Relaxed point defects in Ga2BeSiN4 (I-4)

Each is one defect in a periodic cell, named by the atoms that it adds and removes. Nearby atoms may have rearranged, and its site needn't be the most stable one. Unless it was free, the lattice is the bulk crystal's, which may come from another functional.

Be in place of one N atom (Be11Ga20N39Si10, charge +3), loosely relaxed in r2SCAN:
80
Lattice="4.2894 0 8.4705 -8.5788 4.2894 0 -4.2894 -8.5788 0" pbc="T T T"
Ga -8.424 -4.283 0.031
Ga -4.321 -4.234 0.003
Si -6.43 -2.118 0.006
Si -2.166 -2.135 0.003
Ga -4.291 -0.006 0.004
Ga -0.168 0.066 0.047
Si -6.442 2.054 0.038
Be -10.744 -4.278 0.062
N -5.524 -5.359 1.032
N -3.084 1.109 1.043
N -9.852 -5.318 1.065
N -7.342 -3.169 1.08
N -3.077 -3.189 1.053
N -9.829 -1.076 1.076
N -5.52 -1.064 1.054
N -1.251 -1.083 1.079
N -7.385 1.073 1.074
Ga -4.335 -6.403 2.108
Be -6.423 -4.264 2.145
Be -2.165 -4.259 2.132
Ga -8.587 -2.134 2.136
Ga -4.295 -2.122 2.122
Ga -0.025 -2.148 2.138
Be -6.445 -0.011 2.134
Be -2.17 0.001 2.135
Ga -4.257 2.125 2.16
Be -10.575 -4.497 2.417
N -7.524 -5.197 3.189
N -3.239 -5.226 3.159
N -9.647 -3.371 3.204
N -5.35 -3.353 3.187
N -1.078 -3.359 3.194
N -7.538 -0.912 3.188
N -3.243 -0.901 3.197
N 1.053 -0.932 3.214
N -5.359 0.937 3.193
N -1.044 0.919 3.161
Si -4.296 -4.282 4.215
Si -0.017 -4.282 4.237
Ga -6.435 -2.118 4.216
Ga -2.153 -2.128 4.232
Si -4.293 0.014 4.242
Ga -2.143 2.137 4.221
Ga -2.164 -6.422 4.252
Si -8.573 -4.284 4.254
Si -0.007 0.01 4.254
Ga -6.442 2.118 4.278
N -3.381 -7.508 5.293
N -5.21 -5.354 5.27
N -0.938 -5.343 5.28
N -7.668 -3.199 5.279
N -3.386 -3.233 5.285
N 0.899 -3.224 5.293
N -5.22 -1.048 5.299
N -0.937 -1.043 5.286
N -3.371 1.086 5.301
N -5.213 3.244 5.302
Ga -6.446 -4.286 6.212
Be -0.023 -6.409 6.336
Ga -2.137 -4.271 6.336
Be -4.213 -2.071 6.273
Ga -6.44 0.039 6.336
Ga -2.153 0 6.35
Ga 2.117 0.005 6.349
Be -4.36 2.123 6.313
Be -4.301 -6.429 6.352
Be -0.015 -2.132 6.354
N -1.112 -7.322 7.407
N -3.211 -5.501 7.408
N -1.111 -3.042 7.416
N -7.527 -1.174 7.403
N -3.233 -1.225 7.426
N 1.08 -1.213 7.422
N -5.374 1.248 7.427
N -1.105 1.229 7.433
N -5.525 -3.196 7.589
N -3.116 3.227 7.583
Si -6.456 -1.988 8.435
Si -2.165 -6.414 8.463
Ga -4.304 0.01 8.466

Be in place of one N atom (Be11Ga20N39Si10, charge +5), loosely relaxed in r2SCAN:
80
Lattice="4.2894 0 8.4705 -8.5788 4.2894 0 -4.2894 -8.5788 0" pbc="T T T"
Be -10.648 -4.393 0.024
Ga -8.367 -4.308 0.049
Si -6.41 -2.125 0
Ga -4.275 -0.027 0.006
Si -6.407 2.004 0.06
N -5.515 -5.364 1.014
N -5.507 -1.074 1.05
N -3.06 1.085 1.036
N -9.819 -5.343 1.073
N -7.323 -3.169 1.08
N -3.09 -3.224 1.054
N -9.804 -1.068 1.075
N -1.273 -1.14 1.079
N -7.369 1.059 1.089
Be -2.166 -4.253 2.132
Ga -0.016 -2.166 2.137
Ga -8.562 -2.143 2.136
Ga -4.293 -2.134 2.12
Be -6.427 -0.034 2.136
Be -2.168 -0.016 2.12
Be -6.43 -4.24 2.155
Ga -4.219 2.095 2.163
Ga -4.512 -6.236 2.304
Be -10.508 -4.553 2.455
N -7.511 -5.204 3.191
N -3.221 -5.203 3.186
N -9.636 -3.375 3.193
N -5.339 -3.363 3.195
N -1.069 -3.375 3.181
N -7.524 -0.922 3.186
N -3.229 -0.917 3.185
N 1.057 -0.922 3.179
N -5.347 0.926 3.182
N -1.061 0.909 3.163
Si -8.562 -4.289 4.249
Si -4.279 -4.254 4.248
Si -0.014 -4.299 4.224
Ga -6.428 -2.126 4.21
Ga -2.12 -2.133 4.209
Si -4.28 -0.002 4.216
Si 0.001 0.009 4.241
Ga -6.442 2.106 4.247
Ga -2.148 -6.428 4.25
Ga -2.162 2.139 4.265
N -3.382 -7.501 5.276
N -0.922 -5.356 5.279
N -5.199 -5.347 5.285
N -7.661 -3.207 5.278
N -3.352 -3.217 5.291
N 0.896 -3.221 5.272
N -5.205 -1.056 5.291
N -0.92 -1.047 5.272
N -3.37 1.059 5.298
N -5.212 3.231 5.293
Ga -6.44 -4.279 6.203
Be -4.089 -1.997 6.176
Be -4.408 2.042 6.234
Ga -2.116 -4.281 6.334
Be -8.588 -2.14 6.312
Be -0.015 -2.14 6.34
Ga -2.122 -0.004 6.34
Ga 2.08 -0.013 6.304
Ga -6.432 0.062 6.279
Be -4.285 -6.43 6.356
N -1.083 -7.344 7.396
N -3.185 -5.521 7.403
N -1.096 -3.051 7.408
N -7.513 -1.191 7.394
N -3.217 -1.228 7.416
N 1.085 -1.231 7.412
N -5.373 1.231 7.417
N -1.084 1.215 7.43
N -3.07 3.229 7.627
N -5.57 -3.247 7.676
Si -6.243 -1.828 8.258
Ga 3.957 -0.199 8.279
Ga -4.246 0.037 8.45
Si -2.148 -6.444 8.459
Ga -0.029 -4.241 8.464
Si 2.089 -2.186 8.469

Be in place of one N atom (Be11Ga20N39Si10, charge -1), loosely relaxed in r2SCAN:
80
Lattice="4.2894 0 8.4705 -8.5788 4.2894 0 -4.2894 -8.5788 0" pbc="T T T"
Si -6.438 -6.431 0.005
Ga -4.292 -4.349 0.014
Si -6.437 -2.136 0
Ga -4.308 0.015 0.002
Be -11.274 -3.704 0.939
N -9.98 -5.161 1.043
N -3.097 -3.232 1.034
N -1.321 -1.121 1.036
N -9.743 -1.017 1.011
N -5.453 -5.464 1.073
N -7.355 -3.197 1.061
N -5.525 -1.074 1.051
N -7.353 1.143 1.053
N -3.126 1.129 1.054
Ga -4.074 -6.709 2.067
Be -6.396 -4.324 2.118
Be -2.139 -4.298 2.097
Ga -4.298 -2.159 2.096
Ga -8.614 -2.137 2.11
Ga -0.021 -2.087 2.099
Be -6.45 0.02 2.109
Be -2.169 -0.008 2.113
Ga -4.337 2.218 2.108
Be -10.673 -4.351 2.59
N -7.528 -5.199 3.188
N -3.219 -5.214 3.17
N -5.35 -3.371 3.174
N -1.047 -3.35 3.173
N -7.529 -0.915 3.183
N -3.252 -0.93 3.16
N -1.091 0.869 3.211
N -5.357 0.952 3.163
N -9.575 -3.339 3.31
N 1.036 -0.992 3.321
Ga -6.407 -6.435 4.204
Si -4.276 -4.303 4.201
Si -0.011 -4.285 4.231
Ga -6.432 -2.145 4.224
Ga -2.141 -2.136 4.211
Si -4.285 0.01 4.196
Ga -2.171 -6.409 4.257
Si -8.533 -4.287 4.3
Si -0.042 -0.009 4.278
Ga -6.438 2.091 4.301
N -3.342 -3.229 5.238
N -5.207 -1.034 5.24
N -3.37 1.057 5.244
N -3.4 -7.515 5.294
N -5.203 -5.343 5.266
N -0.932 -5.333 5.29
N -7.623 -3.224 5.316
N 0.902 -3.249 5.306
N -0.955 -1.065 5.321
N -5.218 3.226 5.289
Be -4.229 -2.117 6.275
Ga -6.432 -0.009 6.34
Ga 2.11 -0.008 6.339
Be -4.297 2.127 6.315
Be -4.297 -6.412 6.36
Be 0 -6.432 6.361
Ga -6.409 -4.274 6.374
Ga -2.153 -4.275 6.352
Be -0.027 -2.159 6.372
Ga -2.152 0.043 6.355
N -5.245 -3.007 7.272
N -3.228 3.001 7.304
N -1.163 -7.347 7.366
N -3.217 -5.485 7.442
N -1.098 -3.081 7.444
N -7.48 -1.205 7.378
N -3.179 -1.191 7.413
N 1.051 -1.226 7.413
N -5.394 1.231 7.396
N -1.091 1.27 7.447
Ga -4.292 -4.213 8.436
Si -6.344 -2.126 8.376
Ga 4.214 0.001 8.422
Si -2.208 2.202 8.441
Si 2.102 -2.17 8.456
Ga -4.266 0.049 8.455

Be in place of one N atom (Be11Ga20N39Si10, charge -3), loosely relaxed in r2SCAN:
80
Lattice="4.2894 0 8.4705 -8.5788 4.2894 0 -4.2894 -8.5788 0" pbc="T T T"
Ga -4.277 -8.564 0.007
Ga -8.625 -4.253 0.009
N -5.607 -5.338 1.039
N -7.371 -3.18 1.048
N -3.104 -3.238 1.014
N -1.293 -1.162 1.03
N -5.502 -1.097 1.035
N -9.741 -0.983 1.009
N -3.033 1.039 1.029
N -7.313 1.096 1.045
N -9.706 -5.47 1.066
Be -11.567 -3.34 1.149
Ga -4.265 -6.453 2.053
Be -6.455 -4.289 2.108
Be -2.137 -4.285 2.084
Ga -8.658 -2.158 2.079
Ga -4.291 -2.178 2.095
Be -6.43 -0.009 2.107
Be -2.118 -0.033 2.095
Ga -4.218 2.093 2.12
Ga -8.537 2.209 2.07
Be -10.568 -4.437 2.271
N -7.497 -5.237 3.209
N -3.228 -5.122 3.209
N -5.363 -3.36 3.187
N -1.024 -3.347 3.151
N -3.235 -0.954 3.16
N -7.523 -0.933 3.168
N -5.324 0.897 3.182
N -1.119 0.883 3.234
N -9.54 -3.392 3.273
N 1.101 -1 3.271
Ga -2.184 -6.456 4.137
Si -4.286 -4.268 4.24
Ga -2.115 -2.155 4.203
Ga -6.449 -2.148 4.236
Si -8.582 -0.008 4.208
Si -4.268 -0.028 4.216
Si 0.01 -0.009 4.205
Si -8.521 -4.312 4.286
Ga -6.407 2.097 4.27
Ga -2.11 2.134 4.258
N -0.942 -5.355 5.238
N -3.376 -7.525 5.252
N -5.198 -5.332 5.292
N 0.922 -3.26 5.276
N -7.618 -3.249 5.319
N -3.341 -3.203 5.267
N -5.196 -1.063 5.254
N -0.909 -1.079 5.275
N -3.364 1.025 5.268
N -5.184 3.202 5.299
Be -4.273 -6.43 6.337
Ga -2.151 -4.311 6.331
Be -8.58 -2.152 6.339
Be -0.002 -2.174 6.335
Be -4.239 -2.134 6.312
Ga -6.422 -0.013 6.326
Ga -2.113 -0.002 6.329
Ga 2.138 -0.007 6.321
Be -4.263 2.113 6.345
Ga -6.416 -4.274 6.427
N -1.151 -7.343 7.347
N -5.266 -3.01 7.314
N -7.483 -1.19 7.33
N -3.163 2.957 7.347
N -3.225 -5.502 7.409
N -1.095 -3.086 7.411
N 1.082 -1.253 7.385
N -3.166 -1.204 7.403
N -5.372 1.213 7.389
N -1.05 1.199 7.403
Si -2.153 -6.437 8.448
Si 2.127 -2.187 8.445
Si -6.411 -2.142 8.439
Ga -0.005 -4.373 8.459
Si -2.145 -2.155 8.458
Ga -4.247 0.035 8.454
Ga 0.022 -0.021 8.452
Si -2.107 2.142 8.461

Be in place of one N atom (Be11Ga20N39Si10, charge +2, atomic moments summing to 0.7 μB), loosely relaxed in r2SCAN:
80
Lattice="4.2894 0 8.4705 -8.5788 4.2894 0 -4.2894 -8.5788 0" pbc="T T T"
Si -6.452 -6.407 0.004
Ga -8.476 -4.265 0.025
Si -2.17 -2.155 0.001
Si -6.438 -2.117 0.002
Ga -4.277 -0.02 0.007
Si -6.437 2.013 0.006
Be -10.837 -4.341 0.07
Si -10.878 -1.975 0.116
Ga -0.141 0.028 0.075
N -9.862 -5.358 1.044
N -5.546 -5.341 1.042
N -3.084 1.105 1.046
N -7.357 -3.164 1.07
N -3.092 -3.196 1.054
N -5.521 -1.069 1.054
N -1.271 -1.112 1.078
N -9.804 -1.036 1.093
N -7.379 1.059 1.069
Ga -4.198 -6.368 2.011
Be -6.428 -4.268 2.132
Ga -8.593 -2.121 2.13
Ga -4.294 -2.125 2.124
Ga -0.015 -2.15 2.13
Be -6.445 -0.012 2.136
Be -2.147 0.009 2.124
Ga -4.266 2.124 2.149
Be -2.151 -4.247 2.151
Be -10.596 -4.506 2.38
N -0.989 0.952 3.116
N -7.531 -5.195 3.181
N -3.222 -5.179 3.201
N -9.657 -3.374 3.187
N -5.355 -3.347 3.193
N -1.065 -3.348 3.207
N -7.535 -0.912 3.197
N -3.235 -0.896 3.191
N 1.062 -0.946 3.215
N -5.358 0.935 3.194
Ga -6.399 -6.433 4.188
Ga -2.164 -6.413 4.247
Si -8.58 -4.283 4.247
Si -4.292 -4.267 4.226
Si -0.012 -4.28 4.246
Ga -6.437 -2.117 4.225
Ga -2.147 -2.121 4.231
Si -4.285 0.02 4.237
Si 0.007 0.024 4.229
Ga -6.434 2.119 4.289
N -3.371 -7.506 5.289
N -5.209 -5.337 5.275
N -0.939 -5.339 5.288
N -7.675 -3.2 5.277
N -3.391 -3.209 5.301
N 0.907 -3.226 5.3
N -5.215 -1.039 5.297
N -0.925 -1.032 5.269
N -3.348 1.088 5.274
N -5.207 3.245 5.303
Ga -6.457 -4.283 6.234
Be -4.294 -6.428 6.35
Ga -2.146 -4.268 6.343
Be -0.008 -2.128 6.348
Be -4.199 -2.033 6.261
Ga -2.143 0.002 6.33
Be -0.021 -6.407 6.356
Ga -6.441 0.023 6.357
Ga 2.127 0.008 6.355
Be -4.297 2.152 6.351
N -1.111 -7.335 7.429
N -3.221 -5.493 7.416
N -1.115 -3.029 7.408
N -7.54 -1.164 7.401
N -3.228 -1.215 7.417
N 1.084 -1.222 7.418
N -5.373 1.24 7.425
N -1.078 1.198 7.422
N -3.132 3.102 7.487
N -5.639 -3.203 7.684
Ga -0.048 -4.238 8.468
Ga -4.315 0 8.467

Be in place of one N atom (Be11Ga20N39Si10, charge +4, atomic moments summing to 0.5 μB), loosely relaxed in r2SCAN:
80
Lattice="4.2894 0 8.4705 -8.5788 4.2894 0 -4.2894 -8.5788 0" pbc="T T T"
Be -10.716 -4.328 0.047
Ga -8.398 -4.3 0.035
Ga -4.278 -0.021 0
Si -6.419 2.026 0.043
N -5.514 -5.365 1.019
N -5.509 -1.075 1.047
N -3.066 1.094 1.036
N -9.834 -5.336 1.063
N -7.327 -3.175 1.073
N -3.077 -3.214 1.05
N -9.807 -1.078 1.072
N -1.259 -1.12 1.079
N -7.372 1.059 1.076
Be -6.42 -4.259 2.147
Be -2.157 -4.262 2.129
Ga -0.013 -2.165 2.134
Ga -8.566 -2.147 2.135
Ga -4.289 -2.133 2.115
Be -6.43 -0.027 2.13
Be -2.166 -0.017 2.126
Ga -4.414 -6.329 2.202
Ga -4.234 2.107 2.158
Be -10.54 -4.528 2.428
N -7.511 -5.206 3.186
N -3.223 -5.22 3.169
N -9.637 -3.378 3.195
N -5.339 -3.363 3.187
N -1.065 -3.375 3.184
N -7.524 -0.922 3.183
N -3.231 -0.915 3.187
N 1.061 -0.936 3.195
N -5.346 0.927 3.183
N -1.047 0.905 3.159
Ga -2.15 -6.431 4.249
Si -8.562 -4.293 4.247
Si -4.282 -4.274 4.226
Si -0.008 -4.297 4.229
Ga -6.426 -2.128 4.211
Ga -2.127 -2.136 4.213
Si -4.28 0.003 4.225
Si 0.005 0.001 4.245
Ga -2.145 2.133 4.236
Ga -6.433 2.107 4.26
N -3.374 -7.511 5.281
N -5.198 -5.356 5.272
N -0.925 -5.355 5.277
N -7.659 -3.21 5.276
N -3.362 -3.228 5.281
N 0.906 -3.23 5.282
N -5.205 -1.056 5.29
N -0.923 -1.05 5.276
N -3.364 1.07 5.295
N -5.205 3.231 5.294
Ga -6.438 -4.293 6.203
Be -4.131 -2.029 6.206
Be -4.287 -6.434 6.349
Be -0.012 -6.425 6.319
Ga -2.121 -4.28 6.33
Be -0.008 -2.141 6.345
Ga -6.427 0.041 6.308
Ga -2.131 -0.004 6.339
Ga 2.11 -0.011 6.324
Be -4.37 2.086 6.28
N -1.095 -7.335 7.398
N -3.195 -5.512 7.401
N -1.097 -3.051 7.407
N -7.518 -1.189 7.396
N -3.216 -1.231 7.413
N 1.089 -1.227 7.413
N -5.369 1.231 7.419
N -1.088 1.219 7.426
N -5.541 -3.236 7.623
N -3.095 3.214 7.592
Si -6.345 -1.922 8.345
Ga 4.05 -0.058 8.417
Ga -4.268 0.016 8.449
Si -2.156 -6.43 8.456
Ga -0.025 -4.24 8.464
Si 2.113 -2.167 8.466
Si -2.125 -2.127 8.467

Be in place of one N atom (Be11Ga20N39Si10, charge -2, atomic moments summing to 0.7 μB), loosely relaxed in r2SCAN:
80
Lattice="4.2894 0 8.4705 -8.5788 4.2894 0 -4.2894 -8.5788 0" pbc="T T T"
N -5.576 -5.356 1.044
N -7.363 -3.187 1.044
N -3.099 -3.244 1.02
N -1.298 -1.163 1.035
N -5.502 -1.096 1.037
N -9.727 -0.997 1.011
N -7.317 1.103 1.044
N -3.045 1.051 1.031
N -9.737 -5.422 1.054
Be -11.575 -3.352 1.132
Ga -4.278 -6.458 2.093
Be -6.442 -4.293 2.109
Be -2.137 -4.295 2.09
Ga -4.289 -2.177 2.098
Ga -8.615 -2.14 2.088
Be -6.426 -0.005 2.105
Be -2.127 -0.031 2.101
Ga -4.231 2.107 2.111
Ga -8.56 2.182 2.076
Be -10.549 -4.49 2.314
N -7.508 -5.228 3.199
N -3.226 -5.138 3.216
N -9.574 -3.388 3.235
N -5.358 -3.364 3.186
N -1.03 -3.356 3.159
N -3.236 -0.951 3.161
N 1.088 -0.981 3.241
N -7.517 -0.929 3.174
N -5.327 0.906 3.175
N -1.122 0.889 3.241
Ga -2.173 -6.438 4.173
Si -4.284 -4.269 4.242
Ga -6.439 -2.151 4.234
Ga -2.119 -2.152 4.205
Si -8.58 -0.007 4.213
Si -4.272 -0.024 4.213
Si -0.001 -0.007 4.215
Ga -6.413 -6.437 4.259
Si -8.535 -4.303 4.27
Ga -6.417 2.097 4.263
N -3.372 -7.527 5.254
N -0.929 -5.356 5.251
N -5.199 -5.333 5.291
N 0.923 -3.255 5.276
N -7.629 -3.244 5.306
N -3.337 -3.205 5.268
N -5.2 -1.061 5.256
N -0.909 -1.077 5.277
N -3.369 1.028 5.266
N -5.196 3.21 5.282
Be -4.272 -6.431 6.338
Ga -2.145 -4.303 6.332
Be -8.575 -2.157 6.346
Be -0.002 -2.17 6.339
Be -4.233 -2.132 6.309
Ga -6.422 -0.014 6.331
Ga -2.117 0.004 6.329
Ga 2.137 -0.009 6.325
Be -4.272 2.112 6.334
Ga -6.42 -4.276 6.412
N -5.26 -3.019 7.313
N -3.177 2.963 7.337
N -1.133 -7.357 7.36
N -3.207 -5.511 7.408
N -1.089 -3.086 7.412
N 1.081 -1.25 7.389
N -7.479 -1.203 7.353
N -3.164 -1.203 7.402
N -5.376 1.214 7.389
N -1.053 1.208 7.407
Si 2.122 -2.19 8.447
Si -6.372 -2.13 8.42
Ga -4.242 0.038 8.446
Si -2.122 2.145 8.448
Si -2.141 -6.444 8.452
Ga -0.005 -4.359 8.461
Ga -4.299 -4.261 8.453
Si -2.138 -2.151 8.455
Ga 0.018 -0.021 8.453
Ga -4.3 4.265 8.464

Be in place of one Ga atom (Be11Ga19N40Si10, charge -1), loosely relaxed in r2SCAN:
80
Lattice="4.2894 0 8.4705 -8.5788 4.2894 0 -4.2894 -8.5788 0" pbc="T T T"
Si -6.395 -6.427 0.043
Ga -8.579 -4.29 0.001
Si -10.76 -2.152 0.039
Ga -4.279 -8.528 0.052
Ga -4.299 -4.336 0.051
N -9.813 -5.367 1.05
N -7.344 -3.21 1.046
N -3.066 -3.2 1.043
N -9.793 -1.087 1.048
N -5.508 -1.086 1.042
N -1.222 -1.087 1.044
N -7.359 1.085 1.044
N -5.443 -5.45 1.123
N -11.712 -3.125 1.123
N -3.073 1.089 1.053
Be -4.286 -6.431 2.115
Be -10.759 -4.253 2.113
Be -6.393 -4.327 2.115
Be -2.18 -4.326 2.116
Ga -8.574 -2.154 2.112
Ga -4.279 -2.14 2.115
Ga -0.009 -2.149 2.115
Be -6.432 -0.002 2.114
Be -2.106 0.036 2.118
Ga -4.293 2.154 2.115
N -3.307 -5.275 3.109
N -0.983 0.99 3.11
N -7.522 -5.208 3.183
N -9.634 -3.368 3.182
N -5.342 -3.358 3.182
N -1.067 -3.378 3.183
N -7.519 -0.923 3.181
N -3.222 -0.91 3.184
N 1.055 -0.928 3.179
N -5.347 0.923 3.185
Ga -6.382 -6.437 4.179
Ga -2.192 -6.425 4.175
Si -8.578 -4.287 4.229
Si -4.282 -4.326 4.194
Si -0.008 -4.299 4.23
Ga -6.427 -2.148 4.231
Ga -2.146 -2.147 4.235
Si -4.28 0.009 4.234
Si -0.004 0.039 4.19
Ga -6.44 2.15 4.232
N -3.366 -7.519 5.28
N -0.937 -5.36 5.264
N -5.21 -5.342 5.288
N -3.367 -3.253 5.27
N -7.654 -3.231 5.281
N 0.919 -3.238 5.278
N -5.207 -1.053 5.283
N -0.919 -1.041 5.262
N -3.351 1.074 5.267
N -5.214 3.236 5.281
Be 0.004 -2.146 6.348
Ga -2.139 0.008 6.338
Ga 2.146 0.016 6.349
Be -4.283 2.158 6.35
Be -4.279 -6.433 6.353
Be -0.007 -6.44 6.351
Ga -6.433 -4.29 6.353
Ga -2.141 -4.304 6.351
Be -4.294 -2.156 6.352
Ga -6.443 -0.008 6.358
N -1.089 -7.355 7.423
N -3.184 -5.514 7.444
N -5.393 -3.065 7.439
N -1.078 -3.081 7.425
N -7.494 -1.224 7.42
N -3.192 -1.228 7.412
N 1.089 -1.219 7.415
N -5.376 1.223 7.413
N -1.092 1.229 7.421
N -3.212 3.083 7.436
Si -2.135 -2.154 8.465
Si 2.146 -2.143 8.467
Ga -4.291 -0.008 8.464
Ga 0.006 0.009 8.469
Si -2.151 2.154 8.469

Be in place of one Si atom (Be11Ga20N40Si9, charge -2), loosely relaxed in r2SCAN:
80
Lattice="4.2894 0 8.4705 -8.5788 4.2894 0 -4.2894 -8.5788 0" pbc="T T T"
Si -6.432 -6.432 -0.001
Ga -8.58 -4.293 0
Ga -4.295 -4.296 0.009
Si -10.729 -2.146 0.002
Ga -0.009 0.001 0.005
N -9.796 -5.381 1.038
N -11.644 -3.201 1.042
N -3.068 -3.203 1.048
N -9.802 -1.086 1.045
N -5.511 -1.089 1.046
N -1.227 -1.091 1.043
N -7.36 1.087 1.047
N -3.08 1.091 1.035
N -5.51 -5.378 1.052
N -7.363 -3.198 1.055
Be -10.753 -4.317 2.143
Be -6.436 -4.3 2.122
Be -2.145 -4.29 2.127
Ga -8.592 -2.147 2.126
Ga -4.282 -2.14 2.121
Be -6.433 0.007 2.118
Be -2.119 0.021 2.145
Ga -4.291 2.142 2.122
Ga -4.311 -6.49 2.159
Ga 0.019 -2.094 2.155
N -7.526 -5.21 3.192
N -3.235 -5.211 3.177
N -9.633 -3.364 3.19
N -5.348 -3.366 3.183
N -1.058 -3.369 3.177
N -7.522 -0.922 3.182
N -3.24 -0.926 3.187
N 1.076 -0.909 3.163
N -5.347 0.919 3.191
N -1.082 0.906 3.166
Si -8.586 -4.294 4.237
Si -4.285 -4.295 4.231
Si -0.006 -4.284 4.231
Ga -6.435 -2.145 4.233
Si -4.286 0.004 4.236
Be 0.002 -0.002 4.233
Ga -2.106 2.098 4.208
Ga -6.476 2.193 4.208
Ga -2.194 -6.475 4.262
Ga -2.1 -2.107 4.26
N -3.382 -7.5 5.305
N -5.218 -5.34 5.28
N -0.922 -5.345 5.277
N -7.657 -3.231 5.286
N -3.371 -3.232 5.277
N 0.925 -3.237 5.278
N -5.215 -1.059 5.286
N -0.913 -1.082 5.305
N -3.371 1.056 5.29
N -5.212 3.233 5.293
Be -4.267 -6.461 6.322
Ga -6.433 -4.298 6.346
Ga -2.145 -4.288 6.343
Be -4.282 -2.147 6.35
Be -0.025 -2.118 6.325
Ga -6.439 0.01 6.342
Ga -2.098 -0.024 6.311
Ga 2.092 0.022 6.313
Be -4.289 2.143 6.343
Be -0.01 -6.435 6.351
N -1.088 -7.356 7.424
N -3.197 -5.498 7.427
N -5.381 -3.065 7.42
N -1.092 -3.076 7.432
N -7.489 -1.219 7.419
N -3.207 -1.224 7.426
N 1.088 -1.23 7.425
N -5.38 1.22 7.419
N -1.096 1.225 7.419
N -3.203 3.068 7.423
Si -2.149 -2.146 8.467
Si 2.146 -2.14 8.469
Ga -4.282 0.006 8.47
Ga -0.001 0.003 8.453
Si -2.145 2.138 8.468

Be in place of one Si atom (Be11Ga20N40Si9, charge -1, atomic moments summing to 0.8 μB), loosely relaxed in r2SCAN:
80
Lattice="4.2894 0 8.4705 -8.5788 4.2894 0 -4.2894 -8.5788 0" pbc="T T T"
Si -6.432 -6.436 0
Ga -4.293 -4.294 0.005
Si -10.728 -2.141 -0.001
Ga -0.005 0.002 0.004
N -9.792 -5.384 1.041
N -5.513 -5.374 1.048
N -11.642 -3.197 1.044
N -3.068 -3.203 1.049
N -9.802 -1.083 1.047
N -1.226 -1.09 1.043
N -3.079 1.087 1.038
N -7.36 -3.198 1.052
N -5.515 -1.087 1.05
N -7.361 1.084 1.053
Ga -4.311 -6.474 2.15
Be -10.733 -4.261 2.135
Be -6.433 -4.3 2.118
Be -2.153 -4.292 2.125
Ga -8.583 -2.139 2.12
Ga -4.286 -2.144 2.122
Ga -0.017 -2.122 2.138
Be -6.433 0.002 2.124
Be -2.125 0.019 2.143
Ga -4.285 2.137 2.124
N -7.448 3.335 3.104
N -7.524 -5.21 3.185
N -3.235 -5.21 3.178
N -9.629 -3.357 3.186
N -5.35 -3.371 3.184
N -1.064 -3.369 3.182
N -7.521 -0.918 3.185
N -3.239 -0.928 3.186
N -5.346 0.916 3.192
N -1.078 0.905 3.155
Si -8.583 -4.295 4.234
Si -4.286 -4.295 4.232
Si -0.004 -4.283 4.234
Ga -6.433 -2.145 4.233
Si -4.282 -0.003 4.239
Ga -2.117 2.106 4.208
Ga -6.448 2.167 4.235
Ga -2.18 -6.458 4.255
Ga -2.117 -2.116 4.261
Be -0.093 0.062 4.301
N -3.357 -7.512 5.292
N -5.217 -5.352 5.278
N -0.92 -5.344 5.28
N -7.658 -3.231 5.281
N -3.374 -3.233 5.282
N 0.928 -3.233 5.281
N -5.215 -1.059 5.287
N -0.913 -1.089 5.299
N -3.364 1.054 5.288
N -5.209 3.229 5.293
Be -4.283 -6.448 6.332
Ga -6.435 -4.296 6.343
Ga -2.145 -4.286 6.346
Be -4.287 -2.149 6.35
Be -0.019 -2.121 6.328
Ga -2.113 -0.024 6.321
Ga 2.109 0.015 6.326
Be -4.287 2.145 6.349
Be -0.008 -6.437 6.351
Ga -6.438 0.004 6.35
N -1.085 -7.356 7.423
N -3.204 -5.51 7.421
N -5.383 -3.067 7.418
N -1.091 -3.073 7.43
N -7.492 -1.222 7.418
N -3.205 -1.221 7.422
N 1.086 -1.227 7.422
N -5.377 1.224 7.418
N -1.091 1.221 7.414
N -3.201 3.066 7.422
Ga -4.287 -4.283 8.467
Si -2.146 -2.145 8.467
Si 2.141 -2.142 8.466
Ga -4.291 0.002 8.467
Ga -0.001 -0.003 8.46
Si -2.15 2.14 8.469
